Relaxed structures: amorphous Ca0.5Zr0.5O1.09N0.27 on 4H-SiC

The learned potential PET-MAD made the insulator by melting and quenching. DFT then relaxed each cell, the stacks only partly.

A cell of the glass alone (Ca22N12O48Zr22), relaxed in r2SCAN:
104
Lattice="11.5503 0.3935 0.2027 0.3935 11.4314 -0.0424 0.2027 -0.0424 11.577" pbc="T T T"
O 8.394 10.964 0.213
Zr 0.695 11.437 0.416
O 6.338 8.857 0.508
O 5.429 5.413 0.582
Ca 8.812 1.62 0.744
Ca 0.883 3.437 0.678
Zr 9.97 9.518 0.707
O 10.547 7.57 0.896
Ca 4.104 9.405 1.151
Ca 1.339 7.292 1.284
Ca 9.482 5.374 1.424
O 7.468 3.313 1.526
O 5.112 11.481 1.638
Zr 6.992 10.597 1.687
N 2.366 11.395 1.717
O 1.802 5.189 1.88
O 11.552 10.183 1.98
Ca 6.571 7.075 2.078
O 10.613 1.395 2.279
O 8.761 9.483 2.333
Ca 3.968 4.874 2.353
O 4.459 2.628 2.75
O 11.044 4.291 2.688
O 2.745 8.443 2.731
N 7.291 0.552 3.139
Zr 3.245 0.853 3.133
Zr 6.433 2.442 3.111
O 8.408 6.3 3.096
Zr 1.63 9.954 3.218
O 6.072 9.39 3.251
O 5.098 6.416 3.512
O 1.653 2.192 3.741
Zr 0.95 5.109 3.747
Ca 9.603 7.984 3.741
Zr 11.248 2.584 3.822
O 0.315 6.995 3.78
Ca 9.907 11.199 3.757
Ca 4.305 8.315 4.385
O 2.701 4.724 4.489
N 2.995 10.898 4.465
Zr 6.819 10.502 4.748
N 6.709 3.463 4.826
O 11.698 9.988 4.829
Ca 8.08 5.34 5.14
O 8.642 9.882 5.147
O 5.247 0.808 5.172
O 10.523 1.363 5.234
O 11.279 4.235 5.319
Ca 4.826 5.163 5.342
O 9.871 7.157 5.983
Ca 2.105 3.07 6.053
Zr 11.656 8.282 6.058
O 4.039 7.02 6.272
N 5.872 9.491 6.277
Ca 0.892 10.995 6.289
Zr 5.918 2.286 6.359
N 0.977 6.11 6.543
O 4.287 3.42 6.678
O 6.762 6.29 6.769
Ca 4.24 11.241 6.773
O 1.721 8.8 6.931
Ca 9.597 2.28 7.047
Zr 10.82 5.35 7.077
Ca 8.559 8.854 7.11
O 8.888 4.497 7.262
O 1.978 1.022 7.378
Zr 5.547 7.903 7.424
O 7.516 1.862 7.506
Zr 2.523 7.028 7.586
O 10.686 9.463 7.568
O 5.09 1.28 8.154
N 11.78 3.859 8.306
O 10.866 0.868 8.451
Zr 7.742 5.84 8.603
O 9.842 6.389 8.708
O 3.959 8.242 8.675
O 3.24 5.494 8.862
N 8.348 10.754 8.87
Ca 4.371 3.437 8.963
N 6.982 7.791 9
Zr 10.347 10.62 9.149
Zr 1.128 1.472 9.155
Zr 6.791 1.062 9.321
Zr 1.42 4.604 9.39
O 6.184 4.838 9.374
O 1.024 7.038 9.38
Ca 2.163 9.143 9.845
Ca 9.983 3.684 9.971
N 2.3 2.933 10.127
Zr 7.386 9.426 10.23
O 6.055 10.988 10.33
O 2.369 11.436 10.342
O 8.172 2.331 10.35
Ca 4.687 6.702 10.408
Zr 10.801 7.043 10.369
O 9.421 8.708 10.453
O 5.562 2.444 10.688
O 8.451 5.185 10.791
N 11.527 10.417 10.912
N 11.477 5.21 11.034
Ca 4.02 0.905 11.226
O 11.308 2.041 11.227
Zr 6.8 3.982 11.257
O 3.15 8.009 11.462

A cell of the glass alone (Ca22N12O48Zr22), relaxed in r2SCAN:
104
Lattice="11.7506 0.1345 -0.1052 0.1345 11.5411 -0.269 -0.1052 -0.269 11.7153" pbc="T T T"
O 7.688 0.885 0.007
Zr 2.431 5.165 0.184
O 10.228 6.242 0.442
Zr 6.012 4.501 0.82
O 9.318 10.131 0.816
N 4.613 0.031 0.887
Ca 5.828 7.74 0.862
N 1.238 6.77 0.96
O 1.548 11.23 1.015
Zr 9.454 0.722 1.076
Ca 9.243 4.179 1.327
Zr 6.29 1.24 1.434
O 10.577 2.386 1.398
N 2.084 3.544 1.419
N 4.217 5.446 1.433
O 7.575 5.961 1.466
O 3.891 8.759 1.571
O 7.39 3.116 1.757
Ca 11.711 9.889 1.755
Zr 3.25 10.588 1.949
Zr 11.249 6.597 2.173
O 5.007 2.712 2.44
O 10.303 11.538 2.595
O 10.362 8.26 2.715
Zr 8.584 10.021 2.705
Zr 3.542 3.984 2.829
N 7.258 0.188 2.872
Ca 2.675 7.363 2.901
O 7.302 8.417 2.903
O 9.768 5.43 3.113
O 1.815 9.494 3.173
Ca 0.686 2.16 3.338
Zr 8.057 6.603 3.469
O 3.588 11.376 3.706
Ca 6.872 3.151 3.962
O 0.672 6.449 4.003
O 6.756 5.396 4.3
O 3.397 5.651 4.305
Ca 5.53 0.064 4.546
O 2.541 3.192 4.475
O 9.262 9.956 4.673
O 11.748 3.86 4.775
O 0.549 0.537 4.943
Ca 10.082 0.638 5.039
Ca 10.908 8.265 5.008
Zr 1.957 10.646 5.026
Zr 1.538 4.951 5.107
O 8.582 2.516 5.336
Ca 9.743 4.503 5.278
O 9.008 6.803 5.392
O 5.723 2.032 5.522
Ca 5.163 5.892 5.92
O 0.969 9.139 5.864
O 6.645 11.003 6.163
Ca 3.623 2.488 6.397
Zr 8.503 9.916 6.558
Zr 7.409 1.52 6.676
N 3.215 11.118 6.659
O 1.618 5.392 7.025
N 8.987 0.252 7.158
Ca 5.068 9.803 7.16
O 4.277 4.519 7.376
O 7.242 8.295 7.369
N 10.001 8.732 7.446
O 9.934 5.022 7.472
Zr 8.981 6.939 7.561
O 4.551 7.308 7.758
O 1.938 2.234 7.934
Ca 0.606 8.778 8.001
Ca 0.401 3.884 8.319
N 7.243 2.618 8.377
Zr 3.046 6.014 8.444
Zr 2.324 0.449 8.618
O 0.633 10.925 8.646
Ca 10.37 0.69 8.797
Zr 8.777 3.899 8.843
N 7.572 5.879 8.863
O 10.494 2.817 9.138
Zr 6.225 7.774 9.235
O 6.171 10.04 9.171
Ca 5.544 4.194 9.286
N 1.475 6.993 9.399
O 4.131 0.57 9.667
O 9.866 6.993 9.737
Ca 6.405 1.033 9.863
O 3.397 4.873 10.082
O 2.623 10.051 10.156
Ca 9.445 9.241 10.423
N 4.718 8.197 10.54
Zr 4.627 10.231 10.5
O 0.564 4.592 10.625
Zr 11.697 6.71 10.621
O 1.404 1.157 10.68
O 8.627 4.063 10.835
Zr 0.812 10.818 10.766
O 7.523 8.001 10.88
Zr 8.267 6.109 10.981
O 10.414 0.053 11.054
O 6.145 5.563 11.055
O 0.021 8.843 11.135
Ca 11.601 2.734 11.233
Ca 2.554 8.052 11.228
O 5.449 2.69 11.278
Ca 3.353 1.692 11.637

A cell of the glass alone (Ca22N12O48Zr22), relaxed in r2SCAN:
104
Lattice="11.3538 0.0819 0.1327 0.0819 11.5733 0.2892 0.1327 0.2892 11.6477" pbc="T T T"
Zr 10.449 5.355 0.253
O 2.991 7.35 0.325
Ca 7.467 0.113 0.443
O 11.286 3.407 0.433
Zr 7.71 6.445 0.642
O 5.334 1.168 0.772
Ca 4.835 8.711 1.028
Zr 9.612 9.081 0.963
N 3.267 10.793 1.089
O 0.287 9.047 1.173
O 8.374 2.225 1.256
O 2.56 3.806 1.274
Ca 4.819 3.36 1.386
N 0.72 6.089 1.379
O 6.994 4.568 1.609
O 4.58 5.617 1.715
O 8.006 7.981 1.914
O 10.991 0.905 2.02
O 9.411 5.377 1.987
Zr 2.639 5.92 2.156
O 8.691 10.581 2.368
Ca 0.707 2.821 2.465
Zr 8.668 3.591 2.815
Zr 4.38 11.6 2.796
O 5.522 10.002 2.866
Ca 1.567 9.412 3.028
O 5.351 1.69 3.331
O 3.245 7.52 3.478
Ca 5.846 5.509 3.593
Ca 10.872 6.193 3.579
Zr 9.739 11.718 3.632
Ca 7.565 9.056 3.838
O 10.424 3.928 3.954
O 1.96 5.196 3.978
N 8.67 1.77 4.185
O 7.488 4.206 4.3
N 3.021 11.078 4.256
O 1.139 1.974 4.506
N 0.682 7.89 4.629
Ca 4.309 9.163 4.584
O 11.42 10.661 4.556
Zr 6.545 2.296 4.788
O 9.236 7.462 4.883
O 5.015 3.8 5.076
O 8.974 10.284 5.059
Ca 2.67 3.432 5.317
Zr 2.225 6.849 5.362
Zr 1.413 11.701 5.434
Zr 10.447 8.918 5.611
Zr 10.326 2.692 5.74
O 6.108 6.445 5.707
O 6.137 9.322 5.731
Ca 8.43 5.676 5.981
O 6.303 1.008 6.262
O 3.469 8.189 6.39
N 3.057 5.232 6.643
Zr 5.061 5.089 6.745
Ca 7.611 10.606 6.746
N 10.992 1.081 6.841
O 8.837 3.333 6.836
O 0.509 3.695 6.781
Ca 4.357 0.276 7.305
Zr 5.434 8.232 7.297
O 2.215 11.446 7.317
O 1.098 6.876 7.434
O 10.756 9.346 7.548
O 3.08 2.425 7.691
O 5.886 3.661 7.914
Ca 1.978 9.16 7.945
Zr 1.082 1.69 8.002
Zr 1.6 5.054 8.034
O 9.321 6.021 7.982
Ca 7.358 1.788 8.233
O 7.32 8.423 8.159
O 5.286 6.428 8.369
N 4.919 9.705 8.658
Ca 9.795 4.005 8.826
Ca 10.62 7.535 8.933
O 7.89 11.058 8.926
Ca 7.473 6.401 9.13
Ca 10.199 11.071 9.084
O 5.194 1.236 9.222
Zr 4.429 3.102 9.196
O 0.742 3.412 9.291
O 0.432 0.726 9.627
O 3.107 4.764 9.619
Zr 6.644 9.615 9.732
O 1.104 9.169 10.006
N 8.532 2.375 10.085
O 0.762 5.986 10.241
O 3.09 2.21 10.717
Ca 4.634 6.286 10.697
O 5.58 4.013 10.778
N 8.722 5.236 10.881
Zr 1.872 3.837 11.018
N 6.556 7.7 11.027
Zr 4.459 0.498 11.076
Zr 7.606 3.593 11.329
O 6.05 10.654 11.441
O 9.645 10.919 11.404
Ca 10.325 1.744 11.495
N 9.966 7.69 11.465
Zr 1.182 7.769 11.49
Ca 1.299 10.971 11.498

A cell of the glass alone (Ca22N12O48Zr22), relaxed in r2SCAN:
104
Lattice="11.282 -0.0201 -0.0333 -0.0201 11.4176 0.4231 -0.0333 0.4231 11.8129" pbc="T T T"
Ca 7.913 3.98 0.143
O 2.013 1.783 0.204
O 4.302 10.946 0.414
Zr 0.358 0.68 0.632
O 0.236 4.142 0.745
Zr 0.24 8.89 0.665
O 5.146 2.258 0.856
O 0.665 6.81 0.942
O 5.761 4.876 0.967
O 9.255 5.362 1.172
N 7.036 10.931 1.203
Zr 8.597 0.698 1.35
N 9.836 10.598 1.336
N 4.839 8.001 1.525
O 7.849 8.181 1.644
Ca 2.314 3.485 1.698
Ca 3.605 0.609 1.865
O 2.849 5.715 2.003
O 10.365 1.836 2.063
O 1.461 0.119 2.347
Zr 10.389 3.924 2.338
O 8.152 3.218 2.489
Ca 5.712 3.542 2.709
O 0.239 8.671 2.686
Ca 6.245 9.472 2.841
Zr 4.384 6.662 2.948
Ca 8.14 6.43 3.017
Ca 0.848 6.555 3.122
O 8.222 0.256 3.393
O 0.973 3.57 3.483
Ca 9.568 9.504 3.523
O 3.695 2.312 3.553
O 6.072 5.711 3.628
O 10.149 5.437 3.729
Ca 1.78 9.656 3.908
Ca 0.193 1.08 3.992
Zr 8.216 2.094 4.156
O 4.517 10.764 4.204
N 3.507 7.828 4.47
O 7.869 8.285 4.591
Zr 4.834 1.161 4.992
N 6.419 2.439 4.966
O 3.682 4.994 4.989
Zr 2.404 3.331 5.064
O 9.794 2.157 5.294
N 10.801 10.357 5.264
O 0.803 7.361 5.387
O 1.392 1.721 5.722
Ca 5.973 4.85 5.676
Ca 10.384 5.885 5.924
Zr 2.566 6.473 5.924
Zr 4.156 9.262 5.921
O 2.268 9.919 6.21
O 1.242 4.646 6.262
O 3.867 2.311 6.351
O 8.026 5.836 6.62
Zr 7.795 8.03 6.564
Zr 0.262 9.126 6.569
Ca 9.33 11.413 6.766
O 5.721 8.323 6.873
O 4.79 11.115 6.863
Ca 2.53 0.357 7.148
Ca 0.007 2.714 7.087
O 9.875 7.845 7.055
N 3.265 7.552 7.434
O 7.987 9.822 7.486
O 5.479 5.144 7.866
O 9.868 1.338 8.041
Ca 5.586 2.668 8.116
O 7.85 3.318 8.422
Zr 4.994 6.99 8.52
N 0.202 10.062 8.452
Zr 7.726 5.322 8.691
Ca 6.063 10.344 8.727
O 1.335 1.623 8.752
O 7.132 7.334 8.798
Ca 9.399 8.905 9.102
Ca 2.135 8.733 9.278
N 6.639 0.914 9.371
Zr 8.507 1.686 9.537
O 3.71 10.354 9.618
Zr 11.146 11.616 9.75
O 9.264 5.445 10.041
O 4.559 2.571 10.087
Ca 2.877 0.904 10.31
O 6.459 5.044 10.317
O 0.982 6.312 10.345
O 9.124 10.979 10.268
N 4.192 7.309 10.432
Ca 0.962 3.698 10.545
O 10.513 1.967 10.753
O 6.384 9.394 10.93
Zr 5.935 1.159 11.273
Zr 4.817 4.217 11.264
O 2.923 4.719 11.418
N 9.901 8.431 11.366
O 7.811 2.26 11.497
Zr 10.475 6.446 11.452
Zr 4.313 9.406 11.509
N 0.857 11.089 11.519
O 2.253 8.824 11.631
Zr 2.446 6.728 11.737
Ca 6.372 7.209 11.724
Zr 8.236 9.913 11.998

A cell of the glass alone (Ca22N12O48Zr22), relaxed in r2SCAN:
104
Lattice="11.6924 -0.1191 0.0046 -0.1191 11.8033 -0.1208 0.0046 -0.1208 11.6105" pbc="T T T"
O 2.951 6.521 -0.011
Ca 2.569 9.036 0.107
O 6.189 9.138 0.05
Zr 7.006 1.137 0.532
Ca 8.566 9.033 0.492
Ca 5.229 7.034 0.836
O 1.173 10.739 0.79
Ca 9.127 5.292 0.927
O 8.019 11.252 0.904
Ca 1.458 1.283 1.03
O 5.037 4.637 1.039
Zr 1.291 5.972 1.249
O 0.837 7.843 1.572
O 5.512 0.414 1.947
O 3.967 8.656 1.958
O 11.312 5.005 2.072
O 7.275 7.939 2.138
Ca 5.812 9.869 2.143
O 11 1.018 2.156
N 7.844 1.909 2.219
Zr 0.279 9.702 2.257
N 9.981 9.941 2.411
Zr 9.28 0.081 2.606
O 2.402 5.527 2.856
O 2.151 2.114 3.025
O 8.556 5.549 3.071
Ca 4.371 4.205 3.161
Ca 3.418 0.215 3.498
O 1.414 10.72 3.545
O 5.326 6.191 3.552
Zr 6.512 1 3.663
Ca 10.574 6.572 3.683
Ca 3.461 7.514 3.733
Ca 9.158 3.424 3.837
Ca 0.992 4.036 3.812
Zr 7.156 6.936 3.772
Ca 0.54 0.94 4.154
O 5.227 11.175 4.236
N 8.287 0.112 4.425
O 0.064 8.602 4.36
O 5.504 2.499 4.541
Ca 9.553 9.465 4.723
O 6.397 8.602 4.981
O 10.623 2.043 5.186
O 11.045 5.041 5.234
O 8.761 7.431 5.19
O 2.307 0.381 5.509
O 7.856 3.876 5.543
Zr 1.149 9.921 5.534
N 3.094 9.132 5.749
O 11.108 11.099 5.657
O 1.917 4.17 5.854
Zr 4.961 9.898 5.881
Zr 9.602 0.455 6.061
Zr 6.137 3.335 6.333
Ca 9.112 5.545 6.419
O 4.765 4.745 6.507
Ca 0.773 6.431 6.654
O 8.588 10.236 6.812
Ca 11.6 3.25 6.858
Zr 7.421 8.336 6.947
Zr 3.019 0.655 7.247
O 0.725 8.652 7.15
O 4.638 11.418 7.24
O 4.383 2.287 7.325
Zr 3.051 3.89 7.421
N 7.417 6.421 7.623
N 5.48 8.704 7.577
O 2.917 6.862 7.869
O 1.842 10.863 7.858
N 9.6 0.97 7.975
O 7.064 2.619 7.999
O 10.59 6.292 8.047
Ca 5.119 6.365 7.994
Zr 2.697 8.915 8.05
N 1.788 2.16 8.185
O 1.303 4.814 8.431
Ca 0.109 0.161 8.708
Zr 8.533 11.019 8.833
Ca 5.746 1.07 8.898
O 10.82 3.311 9.099
Ca 10.93 8.432 9.12
O 7.903 8.722 9.053
Zr 8.768 2.602 9.193
O 3.844 4.668 9.358
Zr 7.832 6.546 9.608
O 6.546 11.049 9.605
Zr 2.234 6.172 9.725
O 1.418 7.994 9.731
Zr 5.797 9.205 9.746
Zr 10.559 5.373 9.793
O 3.751 9.339 9.783
N 10.16 10.488 9.753
Zr 1.051 3.045 9.898
N 8.617 4.581 10.062
O 5.937 6.826 10.15
N 8.391 1.233 10.548
O 0.335 1.39 10.663
O 0.674 5.113 10.907
N 9.675 6.944 10.853
O 5.454 2.01 10.959
Zr 4.354 3.639 11.106
O 2.506 2.984 11.438
Ca 10.304 0.209 11.518

A cell of the glass alone (Ca22N12O48Zr22), relaxed in r2SCAN:
104
Lattice="11.8092 -0.0127 -0.134 -0.0127 11.9863 0.2623 -0.134 0.2623 11.8294" pbc="T T T"
O 10.817 1.46 -0.024
N 5.117 5.718 0.091
O 10.318 4.429 0.191
O 0.04 8.184 0.259
Zr 3.897 4.164 0.446
Ca 10.076 6.697 0.414
O 3.916 1.821 0.496
O 7.917 6.37 0.796
Zr 10.421 2.789 1.394
N 2.493 5.305 1.38
O 10.449 10.351 1.369
O 1.455 11.175 1.894
O 5.093 3.506 2.032
Zr 3.169 10.254 1.99
N 4.987 11.436 2.047
Ca 7.056 4.649 2.092
Ca 4.502 6.892 2.091
Zr 4.847 1.435 2.375
O 8.643 3.052 2.355
N 0.366 3.279 2.358
Ca 0.261 8.528 2.532
N 2.611 8.34 2.629
O 8.072 11.703 2.876
Ca 1.157 1.062 2.955
Zr 1.294 4.987 3.022
Zr 9.848 10.937 3.088
O 10.483 0.838 3.292
O -0.041 6.45 3.36
O 5.244 8.516 3.482
O 3.352 1.481 3.565
O 5.875 5.733 3.71
Zr 8.389 1.65 3.768
Ca 6.33 10.49 3.786
N 6.328 1.928 4.069
Ca 4.583 3.814 4.252
O 3.033 10.623 4.266
O 10.16 9.453 4.388
O 2.467 4.509 4.589
Zr 3.175 8.649 4.622
Zr 6.168 7.354 4.961
O 1.217 0.811 5.298
O 9.14 2.733 5.331
O 7.331 9.096 5.27
O 8.109 0.132 5.391
Ca 11.622 6.934 5.603
Ca 10.606 0.756 5.724
O 5.216 11.331 5.774
Zr 3.063 12.007 5.786
Zr 6.326 0.967 5.863
N 1.774 8.132 6.014
Ca 1.505 2.977 6.12
N 4.562 7.848 6.102
O 4.107 1.717 6.243
Ca 7.447 4.223 6.255
O 7.548 6.477 6.273
Zr 9.193 9.502 6.321
O 5.131 4.579 6.384
Ca 3.116 5.837 6.374
N 0.452 5.035 6.983
Ca 5.778 9.584 7.016
O 10.453 10.805 6.969
Ca 10.442 3.652 7.123
O 10.06 7.837 7.15
O 6.574 2.304 7.399
O 2.759 11.064 7.497
O 11.518 1.643 7.567
Zr 4.617 3.135 7.604
O 2.696 3.632 7.852
Zr 2.704 8.465 7.87
O 8.795 4.895 8.03
O 7.862 9.15 7.959
Zr 8.363 6.962 8.06
Ca 0.496 11.308 8.294
O 2.698 6.581 8.432
Zr 1.316 4.963 8.81
O 4.454 9.394 8.899
O 6.757 7.103 9.337
O 9.197 2.381 9.394
N 1.542 9.359 9.372
N 11.452 3.801 9.53
Ca 11.387 7.981 9.464
Zr 11.037 1.709 9.58
O 4.835 3.022 9.594
Ca 6.965 2.308 9.795
Ca 6.541 9.24 9.839
O 1.878 0.477 9.874
O 9.46 6.637 9.948
Zr 3.197 10.736 9.859
Zr 9.545 4.482 9.977
O 10.796 11.665 10.096
O 0.766 6.299 10.335
Zr 3.344 1.847 10.417
N 4.68 12.179 10.356
O 2.471 3.779 10.719
O 7.57 4.263 10.75
Zr 6.769 6.05 11.043
Ca 2.021 7.734 11.547
O 7.179 10.391 11.545
O 7.192 1.18 11.695
Ca 0.642 4.528 11.747
Ca 0.355 10.745 11.747
Ca 9.055 11.825 11.679
O 3.082 9.984 11.798
Zr 5.852 11.775 12.005
